Relaxed structures from a DFT study of HfCl4 adsorbed on bare amorphous HfO2

They can include metastable forms and reference structures, such as a clean host or a free molecule. Learned potentials proposed many of the starting structures, and made any amorphous part.

A slab (Cl4H6Hf29O59), relaxed in r2SCAN+rVV10 with the first 49 atoms held:
98
Lattice="11.0452 0 0 -0.3012 10.8186 0 0 0 32" pbc="T T F"
H 3.936 6.808 5
O 4.146 7.473 5.655
H 0.503 1.544 6.021
H 2.618 3.776 6.006
O 1.034 0.885 6.479
O 1.971 3.436 6.627
H 6.892 8.544 6.691
O 1.544 9.102 6.869
O 9.528 8.735 7.066
Hf 3.057 7.979 7.209
H 4.377 10.627 7.22
O 2.018 6.307 7.3
O 4.565 9.685 7.311
O 6.901 8.257 7.61
Hf -0.088 9.996 7.559
O 10.165 4.413 7.75
Hf 2.333 1.742 7.914
O 4.261 1.958 7.916
Hf 1.026 4.792 7.981
H 6.879 6.044 7.958
O 9.872 0.572 8.287
O 6.962 5.309 8.578
O 7.571 2.533 8.751
Hf 8.725 8.243 8.782
O 1.72 0.124 8.932
Hf 5.617 9.168 9.042
O 1.548 3.061 9.13
Hf 8.717 4.309 9.109
O 3.958 7.954 9.117
Hf 5.618 2.347 9.356
O 9.403 6.454 9.389
O 10.53 9.066 9.431
O 5.564 0.263 9.567
Hf 8.797 1.012 9.78
O 7.66 9.826 9.836
O 0.983 5.385 9.872
O 5.046 4.194 9.951
O 6.887 7.56 9.973
O 9.74 2.813 10.215
Hf 6.206 5.764 10.69
O 1.466 8.172 10.661
Hf 0.733 10.249 10.7
Hf -0.152 6.857 10.828
Hf 0.517 3.438 10.92
O 7.726 4.499 10.956
O 4.279 2.079 11.061
O 6.846 1.814 11.203
Hf 3.387 7.977 11.179
O 5.192 9.052 11.168
O 9.924 0.182 11.277
O 0.969 1.486 11.329
O 4.155 6.131 11.32
O 2.818 10.202 11.522
Hf 5.198 0.308 11.636
O 10.342 5.075 11.64
Hf 3.989 3.96 11.75
Hf 7.409 8.706 11.761
O 9.421 8.07 11.881
O 2.016 4.098 12.179
O 6.765 6.89 12.425
O 5.749 4.418 12.643
O 6.699 10.433 12.59
Hf 7.439 3.116 12.654
O 0.44 9.879 12.704
Hf 10.717 1.033 12.99
O 0.506 6.881 13.035
O -0.074 3.108 13.195
O 3.057 8.122 13.24
O 8.722 1.658 13.405
O 4.484 0.254 13.516
O 3.786 2.901 13.571
Hf 10.398 5.146 13.629
Hf 2.322 10.149 13.642
O 8.397 4.69 13.685
O 1.591 1.202 13.948
Hf 10.228 8.565 13.895
Hf 1.9 3.223 14.045
O 7.936 8.661 13.977
O 6.272 2.472 14.213
Hf 7.566 6.507 14.218
O 3.486 5.347 14.286
Hf 7.644 10.773 14.303
Hf 2.127 6.762 14.438
O 9.676 10.482 14.377
O 9.559 6.743 14.649
Hf 5.083 4.179 14.781
O 0.977 4.932 14.823
O 1.11 8.818 14.871
Hf 4.91 1.114 15.286
O 6.274 5.685 15.363
O 6.58 0.163 15.682
O 2.968 10.574 15.667
O 4.444 2.864 16.113
Cl 2.683 7.305 16.757
Hf 1.429 9.816 16.764
Cl 0.778 1.206 16.882
Cl 10.197 8.809 16.948
Cl 2.276 9.758 18.936

A slab (Cl4H6Hf29O59), relaxed in r2SCAN+rVV10 with the first 49 atoms held:
98
Lattice="11.0452 0 0 -0.3012 10.8186 0 0 0 32" pbc="T T F"
H 3.936 6.808 5
O 4.146 7.473 5.655
H 0.503 1.544 6.021
H 2.618 3.776 6.006
O 1.034 0.885 6.479
O 1.971 3.436 6.627
H 6.892 8.544 6.691
O 1.544 9.102 6.869
O 9.528 8.735 7.066
Hf 3.057 7.979 7.209
H 4.377 10.627 7.22
O 2.018 6.307 7.3
O 4.565 9.685 7.311
O 6.901 8.257 7.61
Hf -0.088 9.996 7.559
O 10.165 4.413 7.75
Hf 2.333 1.742 7.914
O 4.261 1.958 7.916
Hf 1.026 4.792 7.981
H 6.879 6.044 7.958
O 9.872 0.572 8.287
O 6.962 5.309 8.578
O 7.571 2.533 8.751
Hf 8.725 8.243 8.782
O 1.72 0.124 8.932
Hf 5.617 9.168 9.042
O 1.548 3.061 9.13
Hf 8.717 4.309 9.109
O 3.958 7.954 9.117
Hf 5.618 2.347 9.356
O 9.403 6.454 9.389
O 10.53 9.066 9.431
O 5.564 0.263 9.567
Hf 8.797 1.012 9.78
O 7.66 9.826 9.836
O 0.983 5.385 9.872
O 5.046 4.194 9.951
O 6.887 7.56 9.973
O 9.74 2.813 10.215
Hf 6.206 5.764 10.69
O 1.466 8.172 10.661
Hf 0.733 10.249 10.7
Hf -0.152 6.857 10.828
Hf 0.517 3.438 10.92
O 7.726 4.499 10.956
O 4.279 2.079 11.061
O 6.846 1.814 11.203
Hf 3.387 7.977 11.179
O 5.192 9.052 11.168
O 9.915 0.159 11.285
O 0.952 1.474 11.336
O 4.153 6.13 11.333
O 2.813 10.213 11.524
Hf 5.186 0.316 11.644
O 10.324 5.061 11.618
Hf 7.376 8.715 11.748
Hf 3.973 3.948 11.788
O 9.402 8.069 11.847
O 2.021 4.083 12.175
O 6.76 6.894 12.42
Hf 7.456 3.119 12.629
O 6.678 10.438 12.59
O 5.757 4.418 12.659
O 0.454 9.843 12.703
Hf 10.715 1.026 12.991
O 0.486 6.902 12.961
O 10.953 3.103 13.235
O 3.033 8.152 13.233
O 8.737 1.653 13.394
O 4.453 0.294 13.515
Hf 10.397 5.147 13.597
Hf 2.327 10.16 13.642
O 3.765 2.941 13.722
O 8.397 4.708 13.694
Hf 10.211 8.553 13.773
O 7.95 8.669 13.935
O 1.548 1.13 13.952
O 6.291 2.429 14.129
Hf 1.846 3.151 14.2
Hf 7.591 6.529 14.205
Hf 7.65 10.788 14.281
O 3.58 5.467 14.364
Hf 2.109 6.747 14.407
O 9.681 10.445 14.394
O 0.985 5.031 14.735
O 9.591 6.786 14.666
Hf 5.142 4.245 14.8
O 1.094 8.71 14.969
Hf 4.986 1.216 15.28
O 6.318 5.763 15.387
O 6.596 0.161 15.666
O 3.009 10.583 15.668
O 4.862 2.933 16.224
Cl 1.766 2.739 16.555
Hf 1.864 9.501 16.809
Cl 2.639 7.104 16.86
Cl -0.251 10.266 17.444
Cl 3.052 9.8 18.812
